Relaxed structures: C2/m Gd3BiO3(100) on Fm-3m PbTe(110)

2 cells of Gd3BiO3(100) on 3 of PbTe(110), with [010] along [1-1-2]; the film is strained by +1.3% and −4.4% in the plane and +0.3% along its normal. The learned potential PET-MAD placed the film on the substrate, for up to three pairs of terminations. DFT then relaxed up to 6 Å on each side of the interface, with the rest of the substrate held and the rest of the film rigid, and the same atoms of each slab alone.

The interface (16 Bi, 48 Gd, 48 O, 30 Pb and 30 Te atoms), relaxed in r2SCAN+rVV10:
172
Lattice="4.6017 6.5078 0 -9.2034 6.5078 0 0 0 57.6" pbc="T T F"
Te -6.905 6.439 6.522
Te -2.303 6.439 6.522
Te 2.298 6.439 6.522
Pb -2.302 3.416 6.699
Pb 2.299 3.416 6.699
Pb -2.302 9.924 6.699
Pb -4.602 6.506 8.629
Pb 0 6.506 8.629
Pb 4.601 6.506 8.629
Te -0.003 3.228 8.752
Te -4.604 9.736 8.752
Te -0.003 9.736 8.752
Pb -2.301 3.254 11.163
Pb 2.301 3.254 11.163
Te -6.902 6.508 11.163
Te -2.301 6.508 11.163
Te 2.301 6.508 11.163
Pb -2.301 9.762 11.163
Pb 0 0 13.464
Te -4.602 3.254 13.464
Te 0 3.254 13.464
Pb -4.602 6.508 13.464
Pb 0 6.508 13.464
Te -4.602 9.762 13.464
Pb -2.301 3.254 15.764
Pb 2.301 3.254 15.764
Te -6.902 6.508 15.764
Te -2.301 6.508 15.764
Te 2.301 6.508 15.764
Pb -2.301 9.762 15.764
Pb 0 0 18.065
Te -4.602 3.254 18.065
Te 0 3.254 18.065
Pb -4.602 6.508 18.065
Pb 0 6.508 18.065
Te -4.602 9.762 18.065
Pb -2.301 3.254 20.366
Pb 2.301 3.254 20.366
Te -6.902 6.508 20.366
Te -2.301 6.508 20.366
Te 2.301 6.508 20.366
Pb -2.301 9.762 20.366
Pb 0 0 22.667
Te -4.602 3.254 22.667
Te 0 3.254 22.667
Pb -4.602 6.508 22.667
Pb 0 6.508 22.667
Te -4.602 9.762 22.667
Te 2.328 6.529 24.924
Pb -2.324 3.319 25.011
Te -7.024 6.514 25.005
Te -2.181 6.534 25.043
Pb -6.896 9.743 25.026
Pb -2.348 9.774 25.18
Pb -4.672 6.51 27.012
Pb -0.265 0.198 27.121
Te 0.089 3.23 27.152
Te -4.573 3.365 27.316
Pb 0.33 6.398 27.386
Te -4.831 9.883 27.415
O -4.927 6.31 29.473
O -2.587 9.539 29.735
Bi -2.143 1.723 29.975
Gd 1.017 2.072 30.229
Gd -3.119 4.955 30.211
Gd -6.575 5.016 30.346
Bi 0.21 5.128 30.281
Gd 3.409 5.22 30.27
Gd -4.292 8.317 30.336
Gd -0.825 8.308 30.265
O -8.422 6.333 30.624
O -6.204 9.538 30.737
O -2.574 7.013 30.924
O -4.837 3.829 31.023
O -2.692 4.685 32.392
O -0.403 7.986 32.448
O 0.837 2.169 32.537
O 3.178 5.422 32.566
Gd -0.96 3.485 32.898
Gd 1.337 6.732 32.881
Gd -8.626 6.45 33.032
Gd -6.346 9.697 33.044
Gd -2.196 6.781 33.144
Gd -4.487 3.544 33.221
Bi -5.495 6.673 33.166
Bi -3.206 9.927 33.169
O -2.424 2.081 33.872
O -0.099 5.304 33.888
O -8.7 6.505 35.333
O -6.399 9.759 35.333
Gd -6.773 5.098 35.998
Bi -3.371 5.173 36.01
Gd -4.472 8.352 35.998
Bi -1.07 8.427 36.01
Gd -2.501 2.126 36.108
Gd -0.2 5.38 36.108
Gd 1.322 1.88 36.354
Gd 3.623 5.134 36.354
O -0.523 3.165 36.464
O 1.778 6.419 36.464
O -6.191 7.147 36.807
O -3.89 10.401 36.807
O -6.305 4.819 38.211
O -4.004 8.073 38.211
O -2.77 2.29 38.542
O -0.469 5.544 38.542
Gd -4.616 3.574 38.655
Gd -2.315 6.828 38.655
Gd -0.79 3.331 38.902
Gd 1.51 6.585 38.902
Bi 0.073 0.275 38.998
Bi 2.374 3.529 38.998
Gd -5.722 6.865 39.017
Gd -3.421 10.119 39.017
O -3.795 5.454 39.681
O -1.494 8.708 39.681
O -0.81 3.367 41.146
O 1.491 6.621 41.146
Gd 1.117 1.959 41.81
Gd 3.417 5.213 41.81
Bi -6.986 5.288 41.822
Bi -4.685 8.542 41.822
Gd -3.815 5.495 41.921
Gd -1.514 8.749 41.921
Gd -2.292 1.995 42.166
Gd 0.008 5.249 42.166
O -4.137 3.281 42.277
O -1.836 6.534 42.277
O -0.602 0.755 42.619
O 1.699 4.008 42.619
O -7.619 8.188 44.023
O -5.318 11.442 44.023
O -4.084 5.66 44.354
O -1.783 8.913 44.354
Gd -5.93 6.943 44.468
Gd -3.629 10.197 44.468
Gd -4.405 3.447 44.714
Gd -2.104 6.7 44.714
Gd -0.133 0.473 44.829
Bi -1.24 3.645 44.81
Gd 2.167 3.726 44.829
Bi 1.06 6.899 44.81
O -7.41 5.57 45.493
O -5.109 8.823 45.493
O -4.449 3.477 46.954
O -2.148 6.731 46.954
Gd -2.424 2.049 47.548
Gd -0.124 5.302 47.548
Bi 0.91 2.13 47.602
Bi 3.211 5.383 47.602
Gd -7.49 5.627 47.707
Gd -5.189 8.881 47.707
Gd -3.608 5.324 47.962
Gd -1.307 8.578 47.962
O -5.458 6.631 48.187
O -3.157 9.885 48.187
O -1.88 4.104 48.322
O 0.421 7.357 48.322
O -2.031 1.77 49.764
O 0.27 5.023 49.764
O -7.675 5.755 50.109
O -5.374 9.009 50.109
Gd -0.316 0.557 50.339
Gd 1.985 3.811 50.339
Gd -1.41 3.772 50.441
Gd -5.66 6.773 50.396
Gd 0.891 7.026 50.441
Gd -3.359 10.027 50.396
Bi -4.801 3.713 50.853
Bi -2.5 6.966 50.853
O 0.349 2.525 51.128
O 2.65 5.779 51.128

The strained slab of C2/m Gd3BiO3(100) alone (16 Bi, 48 Gd and 48 O atoms), relaxed in r2SCAN+rVV10:
112
Lattice="4.6017 6.5078 0 -9.2034 6.5078 0 0 0 34.56" pbc="T T F"
O -4.924 6.294 6.433
O -2.623 9.548 6.433
Bi -2.131 1.878 6.912
Bi 0.17 5.131 6.912
Gd 0.987 2.115 7.223
Gd -6.593 5.033 7.238
Gd -3.132 5.028 7.161
Gd 3.288 5.369 7.223
Gd -4.291 8.287 7.238
Gd -0.831 8.281 7.161
O -8.458 6.353 7.511
O -6.157 9.607 7.51
O -4.875 3.819 7.876
O -2.574 7.073 7.876
O -2.733 4.745 9.315
O -0.432 7.999 9.315
O 0.853 2.21 9.454
O 3.154 5.464 9.454
Gd -0.995 3.518 9.731
Gd 1.306 6.772 9.731
Gd -8.63 6.475 9.923
Gd -6.329 9.729 9.923
Bi -5.51 6.704 10.044
Bi -3.209 9.957 10.043
Gd -4.497 3.552 10.093
Gd -2.195 6.805 10.094
O -2.464 2.116 10.743
O -0.165 5.371 10.743
O -8.71 6.533 12.202
O -6.409 9.787 12.202
Gd -6.784 5.126 12.866
Bi -3.382 5.2 12.878
Gd -4.483 8.38 12.866
Bi -1.081 8.454 12.878
Gd -2.512 2.154 12.977
Gd -0.211 5.407 12.977
Gd 1.311 1.907 13.222
Gd 3.612 5.161 13.222
O -0.533 3.193 13.333
O 1.767 6.447 13.333
O -6.202 7.175 13.675
O -3.901 10.428 13.675
O -6.316 4.846 15.079
O -4.015 8.1 15.079
O -2.781 2.318 15.41
O -0.48 5.572 15.41
Gd -4.627 3.602 15.524
Gd -2.326 6.855 15.524
Gd -0.801 3.359 15.77
Gd 1.5 6.613 15.77
Bi 0.062 0.303 15.866
Bi 2.363 3.557 15.866
Gd -5.733 6.893 15.885
Gd -3.432 10.146 15.885
O -3.806 5.482 16.549
O -1.505 8.736 16.549
O -0.821 3.394 18.014
O 1.48 6.648 18.014
Gd 1.106 1.987 18.679
Gd 3.407 5.241 18.679
Bi -6.996 5.316 18.691
Bi -4.695 8.57 18.691
Gd -3.825 5.523 18.789
Gd -1.524 8.777 18.789
Gd -2.303 2.023 19.035
Gd -0.002 5.277 19.035
O -4.148 3.308 19.145
O -1.847 6.562 19.145
O -0.613 0.782 19.488
O 1.688 4.036 19.488
O -7.629 8.216 20.891
O -5.328 11.47 20.891
O -4.095 5.687 21.223
O -1.794 8.941 21.223
Gd -5.941 6.971 21.336
Gd -3.64 10.225 21.336
Gd -4.416 3.474 21.583
Gd -2.115 6.728 21.583
Gd -0.144 0.5 21.698
Bi -1.251 3.672 21.679
Gd 2.157 3.754 21.698
Bi 1.05 6.926 21.679
O -7.42 5.597 22.362
O -5.12 8.851 22.362
O -4.459 3.505 23.823
O -2.159 6.759 23.823
Gd -2.435 2.076 24.417
Gd -0.134 5.33 24.417
Bi 0.899 2.157 24.47
Bi 3.2 5.411 24.47
Gd -7.501 5.654 24.575
Gd -5.2 8.908 24.575
Gd -3.618 5.351 24.83
Gd -1.317 8.605 24.83
O -5.469 6.659 25.055
O -3.168 9.913 25.055
O -1.891 4.131 25.19
O 0.41 7.385 25.19
O -2.042 1.797 26.632
O 0.259 5.051 26.632
O -7.686 5.783 26.977
O -5.385 9.037 26.977
Gd -0.326 0.585 27.207
Gd 1.975 3.839 27.207
Gd -1.421 3.8 27.309
Gd -5.671 6.801 27.265
Gd 0.88 7.053 27.309
Gd -3.37 10.054 27.265
Bi -4.812 3.74 27.722
Bi -2.511 6.994 27.722
O 0.338 2.553 27.996
O 2.639 5.807 27.996
